Relaxed structures from a DFT study of an As dangling bond (backed by one As, one Ga and one In) near the interface of Al2O3 on As-terminated In0.5Ga0.5As(001)

They can include metastable forms and reference structures, such as a clean host or a free molecule. Learned potentials proposed many of the starting structures, and made any amorphous part.

A reaction's end (Al58As56Ga24H5In24O81, charge +1), relaxed in r2SCAN:
248
Lattice="11.849 0 0 0 11.7451 0 -0.5169 -0.4714 31.2563" pbc="T T T"
As 0.911 0.72 0.222
As 4.129 4.7 0.212
As 7.953 2.071 0.259
As 8.108 7.734 0.258
As 10.636 4.821 0.405
H 5.239 5.721 0.416
As 0.658 6.488 0.511
As 3.456 9.338 0.638
As 9.593 9.691 0.644
In 11.791 2.74 1.563
In 5.781 8.71 1.557
Ga 2.633 11.452 1.602
In 5.71 2.922 1.69
Ga 8.516 -0.007 1.751
Ga 2.611 5.699 1.91
Ga 8.991 5.925 1.858
In 11.677 8.597 1.892
As 4.09 1.287 3.007
As 10.075 1.373 3.112
As 7.374 4.404 3.109
As 4.174 7.177 3.18
As 7.243 10.16 3.208
As 1.405 4.096 3.296
As 1.382 10.118 3.303
As 10.119 7.27 3.514
Ga 8.676 2.817 4.568
In 5.642 11.65 4.631
Ga 2.835 2.704 4.669
In 5.7 5.701 4.685
Ga 2.794 8.621 4.666
In 11.574 11.602 4.663
In 11.705 5.626 4.768
Ga 8.636 8.736 4.762
As 1.409 1.274 6.119
As 7.309 1.347 6.069
As 10.007 4.213 6.149
As 4.111 10.135 6.129
As 4.155 4.184 6.155
As 1.44 7.166 6.157
As 7.27 7.211 6.153
As 10.024 10.164 6.196
Ga 8.655 -0.102 7.584
In 5.751 2.754 7.632
In 11.658 2.756 7.576
Ga 2.777 5.679 7.582
Ga 8.655 5.734 7.582
In 11.65 8.637 7.598
In 5.698 8.686 7.624
Ga 2.745 11.562 7.606
As 1.391 4.244 9.047
As 4.112 7.158 9.046
As 4.127 1.279 9.077
As 10.045 1.315 9.052
As 7.314 4.274 9.083
As 10.022 7.184 9.065
As 1.391 10.105 9.084
As 7.312 10.166 9.063
In 11.638 -0.152 10.521
Ga 2.757 2.773 10.491
Ga 8.708 2.802 10.495
In 5.684 5.723 10.545
In 11.6 5.675 10.509
Ga 2.744 8.59 10.51
Ga 8.665 8.689 10.517
In 5.74 -0.147 10.576
As 1.369 1.361 11.97
As 7.353 1.388 11.997
As 4.103 4.212 12.008
As 10.057 4.186 12.028
As 1.339 7.136 11.971
As 7.29 7.206 11.985
As 4.159 10.029 11.953
As 10.043 10.148 12.002
Ga 2.781 -0.185 13.259
Ga 8.75 -0.034 13.446
Ga 2.637 5.613 13.419
Ga 8.638 5.686 13.374
In 11.611 8.62 13.437
In 5.78 2.84 13.508
In 5.73 8.632 13.543
In -0.189 2.764 13.574
As 4.106 1.257 14.743
As 1.355 10.239 14.737
As 9.947 7.117 14.845
As 3.988 7.055 14.851
As 7.4 10.257 14.865
As 7.307 4.396 15.035
As 10.104 1.323 15.133
As 1.368 4.217 15.117
Ga 2.661 8.706 16.091
In 5.744 -0.012 16.293
Ga 8.786 8.77 16.282
Ga 2.76 2.499 16.398
In 11.485 5.733 16.443
Ga 8.7 2.932 16.462
In 5.477 5.672 16.526
In -0.107 -0.251 16.586
As 4.691 9.546 17.391
As 0.692 7.926 17.476
As 6.58 7.914 17.488
As 2.114 0.527 17.741
As 4.55 3.503 17.722
H 8.457 0.339 17.772
As 7.363 1.385 17.84
As 10.619 9.452 17.911
As 9.974 4.516 18.254
H 1.114 7.691 18.911
H 4.332 9.669 18.862
Al 3.018 3.966 19.418
O 9.66 -0.217 19.728
O 1.417 4.687 19.746
O 6.876 5.947 19.815
O 0.014 1.994 19.942
Al -0.157 3.779 19.865
Al 6.914 7.892 19.911
Al 1.572 1.066 20.027
Al 8.629 5.744 19.972
O 6.936 9.686 20.149
O 4.637 0.349 20.302
Al 7.49 1.783 20.292
O 8.766 7.528 20.392
Al 10.435 1.081 20.506
O 9.166 2.366 20.534
O 2.772 2.465 20.504
O 3.829 5.189 20.534
Al 8.393 10.686 20.493
O 6.082 2.808 20.717
Al 4.487 1.963 20.755
Al 5.749 10.903 20.803
Al 5.47 5.792 20.866
Al 2.143 5.861 21.031
O 7.24 0.193 21.06
O 5.446 7.57 21.07
O 1.156 -0.099 21.252
O 2.651 7.542 21.399
O 11.158 3.897 21.595
O 8.738 4.991 21.6
O 0.401 6.416 21.592
Al 9.868 8.259 21.657
O -0.284 8.917 21.83
O 9.15 9.883 21.869
Al 9.351 3.364 22.025
Al 4.143 8.351 22.037
O 4.771 10.065 22.067
O 10.525 0.769 22.283
O 6.229 5.165 22.39
Al 1.099 7.88 22.381
Al 0.674 10.431 22.359
O 4.372 2.685 22.482
Al 6.153 3.364 22.461
O 2.002 4.798 22.504
O 7.787 2.584 22.622
Al 0.195 5.023 22.635
Al 2.729 3.27 22.874
Al 7.92 5.927 22.926
O 9.303 7.181 22.982
O 1.968 9.425 23.017
Al 9.746 10.862 23.22
O 1.249 2.459 23.348
Al 11.418 1.874 23.356
Al 4.797 10.999 23.634
O 5.894 0.777 23.72
O 10.101 3.032 23.683
O 4.114 7.734 23.728
O 11.427 10.739 23.81
O 8.487 0.046 24.009
Al 7.483 1.501 24.001
O 1.241 7.333 24.084
O 3.545 0.533 24.152
O 7.1 7.103 24.208
O 6.103 3.175 24.3
O -0.393 5.194 24.322
O 8.306 4.875 24.386
O 6.154 10.054 24.405
Al 4.651 1.952 24.465
O 9.073 9.463 24.522
Al 8.825 7.74 24.619
Al 2.59 8.591 24.574
O 3.248 3.322 24.66
Al 5.412 7.203 24.794
Al 9.961 4.33 24.918
O 3.78 9.98 24.872
O -0.04 1.398 25.028
Al 7.744 10.478 24.988
Al 6.685 4.625 25.129
Al 1.508 2.382 25.26
O 5.134 5.5 25.283
Al 0.819 6.125 25.323
Al -0.134 -0.297 25.404
Al 3.028 -0.292 25.704
O 7.899 1.677 25.801
Al 3.622 4.642 25.848
O 2.473 5.906 25.94
O 9.586 6.97 25.946
O 1.363 10.738 25.931
Al 5.347 9.861 26.025
O 2.466 1.305 26.313
O 4.957 1.972 26.277
O 0.973 3.678 26.273
O 5.35 8.101 26.326
O 2.247 8.439 26.329
O 10.309 0.03 26.482
O 9.86 3.468 26.454
Al 9.535 1.672 26.6
O 7.14 10.264 26.62
Al 6.57 2.319 26.793
O 6.823 4.083 26.769
O 0.299 6.725 26.907
O 4.432 11.12 26.899
Al 10.581 7.555 27.255
O 11.151 9.253 27.266
Al 1.144 9.554 27.349
O 3.527 3.861 27.471
Al 2.146 6.981 27.491
Al 3.509 2.041 27.567
Al 1.106 3.658 28.008
Al 10.636 10.826 28.001
Al 5.216 7.617 28.06
O 3.844 6.522 28.247
Al 9.7 3.705 28.317
Al 7.713 10.009 28.286
O 9.391 1.927 28.371
Al 6.764 4.846 28.364
O 6.6 6.582 28.429
O 8.436 8.452 28.361
O 0.481 11.134 28.367
O 6.913 2.012 28.453
O 1.867 2.137 28.643
O 11.357 4.101 28.706
O 1.686 5.303 28.708
O 1.777 8.445 28.668
O 9.067 11.109 28.745
Al 4.764 11.218 28.67
O 8.473 4.911 28.767
O 10.352 6.752 28.842
O 4.709 9.156 28.79
O 4.47 1.337 28.92
Al 3.627 4.895 28.999
O 6.56 11.159 29.035
Al 8.452 6.853 29.109
Al 8.016 0.798 29.232
O 5.437 4.096 29.234
O 2.984 11.039 29.196
Al 1.559 0.457 29.364
Al -0.083 5.731 29.37
Al 3.063 9.274 29.594
Al 5.682 2.356 29.728
H 9.514 9.42 30.475

A reaction's end (Al58As56Ga24H5In24O81, charge +1), relaxed in r2SCAN:
248
Lattice="11.849 0 0 0 11.7451 0 -0.5169 -0.4714 31.2563" pbc="T T T"
As 0.923 0.732 0.229
As 7.942 2.067 0.246
As 4.133 4.715 0.213
As 8.118 7.743 0.259
As 10.648 4.849 0.41
H 5.24 5.742 0.401
As 0.672 6.512 0.5
As 9.599 9.705 0.642
As 3.48 9.378 0.652
In 5.809 8.738 1.548
In 11.801 2.762 1.563
Ga 2.646 11.489 1.624
Ga 8.521 0.011 1.749
In 5.719 2.951 1.682
Ga 2.616 5.721 1.905
Ga 9.004 5.95 1.868
In 11.692 8.622 1.886
As 4.104 1.323 3.02
As 10.078 1.403 3.11
As 7.383 4.43 3.111
As 4.168 7.215 3.173
As 7.252 10.186 3.218
As 1.41 4.124 3.301
As 1.387 10.148 3.311
As 10.134 7.302 3.518
In 5.652 -0.065 4.642
Ga 8.685 2.849 4.577
Ga 2.845 2.741 4.678
In 5.715 5.744 4.681
Ga 2.801 8.657 4.68
In 11.582 11.643 4.668
In 11.715 5.659 4.776
Ga 8.651 8.769 4.77
As 1.417 1.315 6.13
As 7.316 1.383 6.079
As 4.12 10.173 6.145
As 4.162 4.234 6.156
As 10.015 4.249 6.16
As 1.444 7.204 6.17
As 7.279 7.248 6.161
As 10.034 10.206 6.201
Ga 8.664 -0.064 7.594
In 5.761 2.801 7.637
In 11.671 2.8 7.595
Ga 2.788 5.722 7.597
Ga 8.664 5.773 7.598
In 5.71 8.723 7.642
In 11.659 8.686 7.611
Ga 2.757 11.61 7.622
As 4.134 1.339 9.093
As 10.05 1.358 9.063
As 1.4 4.293 9.067
As 7.317 4.319 9.096
As 4.115 7.201 9.063
As 10.028 7.233 9.076
As 1.398 10.157 9.098
As 7.327 10.208 9.076
In 11.651 -0.094 10.541
Ga 2.771 2.834 10.527
Ga 8.712 2.846 10.507
In 11.614 5.737 10.526
Ga 2.752 8.643 10.528
Ga 8.674 8.733 10.541
In 5.755 -0.097 10.583
In 5.682 5.761 10.567
As 1.373 1.424 11.996
As 7.363 1.434 12.012
As 10.06 4.248 12.028
As 1.348 7.198 11.999
As 7.277 7.258 11.998
As 4.167 10.09 11.955
As 10.069 10.188 12.023
As 4.108 4.273 12.059
Ga 2.79 -0.129 13.278
Ga 8.625 5.734 13.372
Ga 8.771 0.005 13.45
In 5.786 2.869 13.54
Ga 2.651 5.703 13.479
In -0.206 8.686 13.491
In -0.177 2.861 13.594
In 5.708 8.678 13.569
As 4.128 1.279 14.769
As 9.957 7.141 14.847
As 1.424 10.283 14.785
As 3.958 7.168 14.935
As 7.378 10.326 14.854
As 7.311 4.445 15.04
As 10.101 1.403 15.122
As 1.367 4.312 15.162
Ga 8.554 8.665 16.206
Ga 2.832 8.916 16.306
In 5.623 -0.143 16.361
Ga 2.797 2.589 16.386
In 0.015 -0.02 16.535
Ga 8.682 2.972 16.48
In 5.478 5.726 16.518
In 11.512 5.859 16.548
As 10.748 9.468 17.446
As 6.533 7.953 17.525
As 0.721 8.041 17.627
As 4.578 3.55 17.726
H 8.439 0.354 17.755
As 2.185 0.628 17.789
As 7.324 1.387 17.776
As 4.691 9.641 17.839
As 9.983 4.51 18.245
Al 3.023 3.95 19.428
O 1.414 4.655 19.741
O 9.701 11.401 19.729
O 6.896 5.91 19.829
H 2.246 9.364 19.754
O -0.008 1.955 19.935
Al -0.162 3.744 19.854
Al 6.935 7.838 19.922
Al 8.651 5.709 19.978
Al 1.574 1.082 20.085
H 2.372 10.03 20.062
Al 7.455 1.755 20.211
O 6.965 9.609 20.174
O 4.546 0.338 20.323
O 8.811 7.493 20.378
Al 10.419 1.011 20.486
O 9.144 2.296 20.507
Al 8.369 10.653 20.506
O 2.763 2.486 20.598
O 3.83 5.154 20.553
Al 5.661 10.815 20.638
O 6.074 2.788 20.714
Al 4.486 1.941 20.802
O 7.169 0.157 20.934
Al 5.479 5.747 20.873
Al 2.132 5.828 21.037
O 5.459 7.517 21.078
O 1.141 -0.072 21.311
O 2.649 7.488 21.422
O 11.151 3.857 21.578
O 8.747 4.945 21.599
O 0.384 6.386 21.592
Al 9.862 8.231 21.675
O -0.293 8.896 21.83
O 9.131 9.851 21.886
Al 9.347 3.303 22.004
Al 4.147 8.312 22.016
O 4.759 10.026 22.018
O 10.5 0.727 22.272
O 6.242 5.125 22.398
Al 1.092 7.849 22.379
Al 0.667 10.407 22.368
O 4.395 2.655 22.512
Al 6.173 3.327 22.467
O 1.984 4.762 22.502
O 7.793 2.541 22.623
Al 0.18 4.986 22.624
Al 2.717 3.222 22.818
Al 7.928 5.88 22.926
O 9.29 7.146 22.987
O 1.953 9.395 23.017
Al 9.741 10.832 23.224
Al 11.417 1.824 23.338
O 1.242 2.418 23.325
Al 4.803 10.966 23.585
O 5.897 0.743 23.724
O 10.106 2.987 23.666
O 4.112 7.708 23.72
O 11.419 10.716 23.817
O 8.48 0.013 24.009
Al 7.481 1.471 24.006
O 3.544 0.503 24.125
O 1.232 7.302 24.084
O 7.096 7.048 24.224
O 6.12 3.142 24.309
O -0.402 5.161 24.314
Al 4.645 1.925 24.445
O 8.315 4.836 24.385
O 6.145 10.007 24.378
O 9.065 9.427 24.529
O 3.229 3.291 24.638
Al 8.812 7.704 24.626
Al 2.588 8.56 24.563
Al 5.402 7.172 24.787
Al 9.964 4.279 24.9
O 3.776 9.955 24.851
O -0.04 1.375 25.019
Al 7.728 10.441 24.971
Al 6.685 4.61 25.12
Al 1.512 2.365 25.233
O 5.124 5.467 25.273
Al 0.817 6.084 25.315
Al -0.132 -0.315 25.405
Al 3.027 -0.316 25.678
O 7.901 1.648 25.803
Al 3.611 4.607 25.825
O 2.473 5.881 25.935
O 1.361 10.717 25.934
O 9.576 6.947 25.956
Al 5.33 9.834 25.997
O 2.461 1.281 26.291
O 4.948 1.949 26.264
O 0.97 3.659 26.255
O 5.341 8.076 26.319
O 2.246 8.417 26.323
O 9.863 3.436 26.446
O 10.314 0.008 26.484
Al 9.533 1.643 26.599
O 7.121 10.243 26.604
Al 6.563 2.303 26.771
O 6.823 4.068 26.763
O 0.301 6.693 26.903
O 4.421 11.091 26.886
Al 10.589 7.529 27.245
O 11.152 9.227 27.264
Al 1.145 9.531 27.344
Al 3.503 2.016 27.545
O 3.519 3.836 27.458
Al 2.148 6.957 27.478
Al 1.101 3.635 27.991
Al 10.63 10.797 27.997
Al 5.213 7.596 28.051
O 3.841 6.501 28.243
Al 9.695 3.686 28.3
Al 7.698 9.995 28.269
O 9.384 1.909 28.37
O 6.904 1.994 28.435
Al 6.76 4.823 28.358
O 6.596 6.559 28.431
O 8.417 8.441 28.367
O 0.471 11.106 28.377
O 1.858 2.111 28.626
O 11.352 4.082 28.696
O 1.684 5.274 28.703
O 1.778 8.419 28.666
O 9.056 11.091 28.732
Al 4.756 11.195 28.653
O 8.469 4.889 28.766
O 10.346 6.735 28.837
O 4.707 9.132 28.79
O 4.458 1.315 28.906
Al 3.622 4.871 28.982
O 6.551 11.146 29.024
Al 8.447 6.837 29.096
Al 8.008 0.783 29.215
O 5.428 4.073 29.226
O 2.978 11.014 29.189
Al 1.556 0.437 29.353
Al -0.085 5.712 29.356
Al 3.062 9.251 29.587
Al 5.674 2.33 29.706
H 9.508 9.435 30.47

A reaction's end (Al58As56Ga24H5In24O81, charge +1), relaxed in r2SCAN:
248
Lattice="11.849 0 0 0 11.7451 0 -0.5169 -0.4714 31.2563" pbc="T T T"
As 0.92 0.728 0.224
As 4.133 4.706 0.213
As 7.947 2.069 0.255
As 8.115 7.741 0.26
As 10.649 4.837 0.408
H 5.242 5.729 0.408
As 0.673 6.503 0.509
As 3.465 9.349 0.639
As 9.6 9.7 0.642
In 11.802 2.753 1.559
In 5.791 8.72 1.553
Ga 2.646 11.465 1.602
In 5.718 2.937 1.69
Ga 8.521 0.002 1.75
Ga 2.622 5.711 1.911
Ga 9.003 5.939 1.861
In 11.69 8.613 1.889
As 4.101 1.3 3.011
As 10.085 1.386 3.108
As 7.386 4.415 3.111
As 4.185 7.19 3.181
As 7.251 10.169 3.209
As 1.415 4.108 3.298
As 1.396 10.133 3.305
As 10.134 7.285 3.515
Ga 8.69 2.83 4.568
In 5.655 11.663 4.634
Ga 2.848 2.719 4.671
In 5.715 5.717 4.686
Ga 2.809 8.638 4.669
In 11.588 11.622 4.661
In 11.718 5.641 4.769
Ga 8.649 8.751 4.762
As 1.423 1.291 6.124
As 7.323 1.361 6.071
As 4.127 10.151 6.138
As 4.169 4.202 6.156
As 10.021 4.227 6.153
As 1.455 7.182 6.158
As 7.284 7.226 6.158
As 10.038 10.182 6.192
Ga 8.671 -0.086 7.584
In 5.766 2.771 7.631
In 11.677 2.777 7.582
Ga 2.795 5.698 7.585
Ga 8.67 5.748 7.586
In 5.715 8.701 7.634
In 11.666 8.658 7.592
Ga 2.763 11.584 7.612
As 4.144 1.306 9.087
As 10.06 1.331 9.054
As 1.411 4.267 9.055
As 7.327 4.289 9.087
As 4.127 7.173 9.057
As 10.041 7.206 9.063
As 1.405 10.123 9.084
As 7.335 10.184 9.07
In 11.658 -0.129 10.522
Ga 2.78 2.806 10.507
Ga 8.722 2.817 10.494
In 11.624 5.709 10.509
Ga 2.76 8.616 10.514
Ga 8.688 8.703 10.522
In 5.761 -0.126 10.577
In 5.697 5.733 10.556
As 1.385 1.388 11.971
As 7.373 1.406 12.006
As 4.121 4.238 12.044
As 10.073 4.216 12.015
As 1.358 7.164 11.987
As 7.304 7.226 11.985
As 4.174 10.058 11.95
As 10.076 10.161 12.012
Ga 2.804 -0.146 13.26
Ga 8.773 -0.03 13.441
Ga 8.647 5.697 13.364
In 5.799 2.843 13.532
Ga 2.667 5.668 13.456
In 5.733 8.648 13.539
In -0.197 8.658 13.465
In -0.166 2.814 13.559
As 4.146 1.245 14.766
As 9.966 7.12 14.844
As 1.434 10.255 14.77
As 7.385 10.29 14.849
As 4.004 7.125 14.894
As 7.322 4.423 15.038
As 10.105 1.381 15.108
As 1.388 4.246 15.128
Ga 8.571 8.639 16.203
Ga 2.892 8.896 16.217
In 5.635 -0.179 16.365
Ga 2.82 2.544 16.386
In 0.05 -0.013 16.49
Ga 8.684 2.945 16.476
In 5.495 5.711 16.524
In 11.498 5.742 16.471
As 0.807 7.936 17.449
As 6.531 7.95 17.534
As 10.724 9.489 17.458
As 4.577 3.543 17.735
H 8.438 0.34 17.761
As 2.196 0.587 17.792
As 7.324 1.372 17.786
As 4.657 9.62 17.844
As 9.985 4.509 18.261
H 0.953 7.824 18.953
H 10.624 9.525 18.957
Al 3.024 3.966 19.431
O 1.418 4.679 19.744
O 9.663 -0.286 19.754
O 6.899 5.931 19.841
O 0.005 1.967 19.943
Al -0.151 3.757 19.867
Al 6.93 7.864 19.928
Al 8.653 5.732 19.987
Al 1.583 1.073 20.072
Al 7.462 1.772 20.223
O 6.956 9.64 20.182
O 4.55 0.361 20.313
O 8.812 7.519 20.384
Al 10.421 1.046 20.503
O 9.147 2.329 20.522
Al 8.352 10.687 20.537
O 2.762 2.494 20.577
O 3.833 5.178 20.553
O 6.08 2.809 20.716
Al 5.657 10.845 20.663
Al 4.487 1.966 20.79
Al 5.482 5.768 20.881
O 7.157 0.185 20.973
Al 2.141 5.851 21.041
O 5.46 7.539 21.087
O 1.146 -0.111 21.265
O 2.641 7.532 21.397
O 11.158 3.873 21.589
O 8.752 4.973 21.61
O 0.392 6.403 21.593
Al 9.853 8.25 21.69
O -0.297 8.908 21.825
O 9.132 9.873 21.897
Al 9.346 3.331 22.019
Al 4.144 8.335 22.019
O 4.751 10.05 22.027
O 10.517 0.752 22.284
O 6.241 5.143 22.404
Al 1.091 7.868 22.383
Al 0.664 10.42 22.371
O 4.391 2.677 22.505
Al 6.17 3.344 22.471
O 1.994 4.786 22.507
O 7.793 2.565 22.635
Al 0.188 5.006 22.633
Al 2.724 3.247 22.837
Al 7.923 5.902 22.938
O 9.288 7.167 22.999
O 1.948 9.41 23.023
Al 9.742 10.85 23.24
O 1.246 2.442 23.33
Al 11.417 1.857 23.351
Al 4.801 10.986 23.596
O 5.895 0.762 23.732
O 10.104 3.014 23.679
O 4.107 7.722 23.717
O 11.421 10.728 23.822
O 8.479 0.034 24.014
Al 7.479 1.493 24.016
O 3.542 0.522 24.132
O 1.235 7.315 24.083
O 7.093 7.074 24.225
O 6.115 3.159 24.313
O -0.4 5.181 24.319
O 8.31 4.857 24.395
O 6.145 10.028 24.383
Al 4.646 1.941 24.458
O 9.065 9.448 24.536
O 3.234 3.309 24.647
Al 8.809 7.725 24.637
Al 2.587 8.577 24.568
Al 5.398 7.188 24.789
Al 9.962 4.306 24.915
O 3.775 9.971 24.854
O -0.033 1.391 25.023
Al 7.727 10.462 24.979
Al 6.682 4.621 25.13
Al 1.515 2.38 25.244
O 5.124 5.483 25.277
Al 0.818 6.104 25.321
Al -0.13 -0.298 25.411
Al 3.028 -0.3 25.686
O 7.898 1.665 25.812
Al 3.612 4.626 25.837
O 2.473 5.898 25.938
O 1.364 10.732 25.934
O 9.577 6.959 25.96
Al 5.332 9.849 26.004
O 2.464 1.297 26.299
O 4.949 1.966 26.274
O 0.973 3.676 26.26
O 5.337 8.09 26.319
O 2.244 8.431 26.324
O 10.313 0.027 26.485
O 9.861 3.454 26.456
Al 9.53 1.662 26.609
O 7.121 10.253 26.61
Al 6.562 2.317 26.788
O 6.82 4.081 26.771
O 0.299 6.713 26.904
O 4.424 11.11 26.887
Al 10.586 7.545 27.254
O 11.15 9.244 27.264
Al 1.144 9.547 27.347
O 3.519 3.852 27.466
Al 2.146 6.973 27.486
Al 3.503 2.032 27.557
Al 1.103 3.653 27.997
Al 10.63 10.814 27.999
Al 5.212 7.611 28.054
O 3.841 6.516 28.247
Al 9.697 3.7 28.316
Al 7.701 10.005 28.274
O 9.385 1.923 28.379
O 6.906 2.009 28.449
Al 6.761 4.84 28.365
O 6.596 6.577 28.43
O 8.426 8.451 28.364
O 0.473 11.124 28.37
O 1.859 2.128 28.631
O 11.355 4.096 28.701
O 1.684 5.294 28.706
O 1.776 8.436 28.665
O 9.057 11.104 28.734
Al 4.758 11.209 28.658
O 8.47 4.906 28.771
O 10.35 6.749 28.844
O 4.707 9.15 28.785
O 4.462 1.33 28.913
Al 3.624 4.887 28.992
O 6.553 11.157 29.026
Al 8.449 6.851 29.105
Al 8.007 0.793 29.227
O 5.43 4.09 29.231
O 2.978 11.03 29.186
Al 1.555 0.451 29.357
Al -0.084 5.724 29.368
Al 3.061 9.268 29.589
Al 5.674 2.347 29.721
H 9.514 9.429 30.471

A reaction's end (Al58As56Ga24H5In24O81, charge +1), relaxed in r2SCAN:
248
Lattice="11.849 0 0 0 11.7451 0 -0.5169 -0.4714 31.2563" pbc="T T T"
As 0.922 0.737 0.228
As 4.137 4.714 0.219
As 7.947 2.071 0.253
As 8.116 7.744 0.261
As 10.654 4.853 0.409
H 5.246 5.738 0.407
As 0.679 6.516 0.506
As 3.472 9.365 0.648
As 9.6 9.705 0.641
In 5.8 8.732 1.55
In 11.806 2.767 1.558
Ga 2.651 11.483 1.606
Ga 8.524 0.011 1.748
In 5.722 2.949 1.686
Ga 2.624 5.726 1.91
Ga 9.005 5.951 1.863
In 11.693 8.625 1.885
As 4.105 1.317 3.012
As 10.085 1.402 3.104
As 7.389 4.429 3.109
As 4.184 7.209 3.178
As 7.253 10.184 3.21
As 1.415 4.124 3.298
As 1.396 10.149 3.303
As 10.136 7.3 3.513
In 5.657 -0.066 4.633
Ga 8.692 2.846 4.566
Ga 2.851 2.738 4.669
In 5.719 5.736 4.68
Ga 2.809 8.657 4.667
In 11.591 11.641 4.657
In 11.72 5.658 4.768
Ga 8.653 8.768 4.759
As 1.424 1.311 6.121
As 7.323 1.381 6.069
As 4.125 10.171 6.136
As 4.169 4.225 6.15
As 10.02 4.246 6.152
As 1.452 7.205 6.156
As 7.286 7.245 6.153
As 10.039 10.203 6.187
Ga 8.672 -0.067 7.578
In 5.766 2.795 7.625
In 11.679 2.797 7.58
Ga 2.794 5.722 7.577
Ga 8.671 5.77 7.584
In 5.716 8.72 7.628
In 11.665 8.685 7.592
Ga 2.764 11.608 7.611
As 10.058 1.353 9.049
As 1.409 4.295 9.046
As 4.123 7.197 9.047
As 4.142 1.335 9.082
As 7.323 4.314 9.083
As 10.037 7.232 9.058
As 1.403 10.152 9.084
As 7.334 10.207 9.061
In 11.661 -0.097 10.527
Ga 2.78 2.84 10.501
Ga 8.718 2.839 10.486
In 11.623 5.736 10.501
In 5.688 5.756 10.549
Ga 2.759 8.639 10.507
Ga 8.68 8.726 10.518
In 5.762 -0.1 10.566
As 4.172 10.086 11.935
As 1.379 1.44 11.968
As 7.371 1.431 11.999
As 10.063 4.248 12
As 4.12 4.265 12.044
As 1.363 7.182 11.979
As 7.28 7.26 11.976
As 10.071 10.185 12.005
Ga 2.806 -0.104 13.238
Ga 8.622 5.725 13.338
Ga 8.773 -0.003 13.434
In 5.8 2.868 13.53
Ga 2.667 5.692 13.464
In -0.191 8.681 13.451
In 5.71 8.676 13.544
In -0.172 2.873 13.565
As 1.453 10.286 14.728
As 4.148 1.27 14.762
As 9.962 7.128 14.82
As 7.374 10.321 14.838
As 3.981 7.159 14.91
As 7.324 4.447 15.034
As 10.097 1.423 15.093
As 1.381 4.295 15.148
Ga 8.533 8.637 16.166
Ga 2.825 8.888 16.27
In 5.629 -0.159 16.369
In 0.07 0.055 16.448
Ga 2.821 2.577 16.379
Ga 8.692 2.984 16.488
In 5.485 5.726 16.513
In 11.535 5.852 16.528
As 10.876 9.434 17.098
As 6.529 7.953 17.538
As 0.801 8.012 17.606
As 4.573 3.562 17.733
H 8.448 0.359 17.755
As 2.207 0.6 17.782
As 7.33 1.389 17.775
As 4.661 9.633 17.837
As 9.982 4.526 18.25
Al 3.007 3.948 19.433
H 10.33 8.688 19.563
O 1.399 4.655 19.745
O 9.684 11.409 19.743
O 6.841 5.876 19.81
O -0.004 1.943 19.94
Al -0.169 3.734 19.863
Al 6.904 7.83 19.945
H 10.591 9.327 19.85
Al 8.591 5.675 19.988
Al 1.574 1.048 20.077
Al 7.449 1.756 20.215
O 6.952 9.61 20.185
O 4.54 0.338 20.318
Al 10.415 1.013 20.497
O 9.139 2.296 20.513
O 8.716 7.442 20.45
Al 8.352 10.66 20.528
O 2.755 2.47 20.575
O 3.805 5.155 20.562
O 6.065 2.785 20.72
Al 5.649 10.817 20.651
Al 4.476 1.939 20.805
O 7.155 0.162 20.947
Al 5.453 5.739 20.885
Al 2.114 5.839 21.037
O 5.44 7.511 21.09
O 1.144 -0.141 21.27
O 2.629 7.51 21.418
O 11.141 3.856 21.585
O 8.722 4.926 21.608
O 0.372 6.396 21.6
Al 9.848 8.23 21.683
O -0.306 8.894 21.935
O 9.119 9.853 21.903
Al 9.338 3.295 22.016
Al 4.132 8.316 22.029
O 4.75 10.028 22.029
O 10.51 0.735 22.279
O 6.229 5.125 22.407
Al 1.087 7.844 22.417
Al 0.678 10.404 22.406
O 4.381 2.657 22.512
Al 6.167 3.326 22.472
O 1.967 4.762 22.502
O 7.785 2.532 22.631
Al 0.164 4.993 22.629
Al 2.711 3.232 22.84
Al 7.923 5.888 22.93
O 9.306 7.134 23.002
O 1.963 9.389 23.049
Al 9.748 10.818 23.247
O 1.244 2.406 23.338
Al 11.409 1.829 23.362
Al 4.802 10.963 23.598
O 5.893 0.741 23.733
O 10.096 2.99 23.678
O 4.113 7.705 23.729
O 11.43 10.752 23.842
O 8.482 0.009 24.017
Al 7.48 1.464 24.014
O 3.541 0.502 24.134
O 1.248 7.279 24.107
O 7.101 7.064 24.22
O 6.111 3.142 24.312
O 11.443 5.157 24.321
O 8.306 4.84 24.391
O 6.149 10.006 24.386
Al 4.643 1.924 24.454
O 9.076 9.425 24.54
O 3.229 3.302 24.648
Al 8.823 7.7 24.633
Al 2.597 8.55 24.585
Al 5.411 7.177 24.793
Al 9.955 4.286 24.91
O 3.781 9.954 24.866
Al 7.732 10.436 24.98
O -0.051 1.404 25.053
Al 6.684 4.603 25.127
Al 1.511 2.38 25.248
O 5.133 5.472 25.281
Al 0.828 6.052 25.336
Al -0.126 -0.292 25.434
Al 3.029 -0.312 25.69
O 7.9 1.65 25.809
Al 3.623 4.614 25.84
O 2.492 5.892 25.953
O 9.578 6.94 25.967
Al 5.334 9.838 26.009
O 1.365 10.729 25.951
O 2.462 1.293 26.296
O 4.947 1.955 26.272
O 0.98 3.694 26.255
O 5.344 8.078 26.326
O 2.247 8.425 26.34
O 10.308 0.009 26.497
O 9.861 3.441 26.455
Al 9.533 1.648 26.608
O 7.123 10.245 26.613
Al 6.563 2.301 26.782
O 6.823 4.065 26.77
O 0.307 6.687 26.914
O 4.427 11.103 26.891
Al 10.597 7.525 27.251
O 11.153 9.226 27.273
Al 1.145 9.537 27.358
O 3.522 3.841 27.47
Al 2.152 6.965 27.492
Al 3.504 2.021 27.555
Al 1.107 3.649 27.997
Al 10.624 10.794 28.007
Al 5.217 7.601 28.06
Al 9.697 3.69 28.31
O 3.845 6.509 28.26
Al 7.695 9.999 28.281
O 9.384 1.914 28.378
O 6.904 1.996 28.444
Al 6.763 4.826 28.364
O 6.598 6.562 28.433
O 8.413 8.445 28.376
O 0.465 11.111 28.382
O 1.854 2.118 28.625
O 11.356 4.088 28.697
O 1.689 5.28 28.716
O 1.774 8.424 28.678
O 9.054 11.094 28.744
Al 4.756 11.201 28.66
O 8.471 4.893 28.772
O 10.347 6.74 28.844
O 4.707 9.141 28.79
O 4.457 1.321 28.916
Al 3.626 4.878 28.996
O 6.549 11.152 29.033
Al 8.448 6.841 29.102
Al 8.009 0.787 29.226
O 5.432 4.078 29.233
O 2.974 11.021 29.184
Al 1.551 0.444 29.355
Al -0.084 5.717 29.366
Al 3.062 9.259 29.592
Al 5.675 2.336 29.717
H 9.513 9.43 30.47
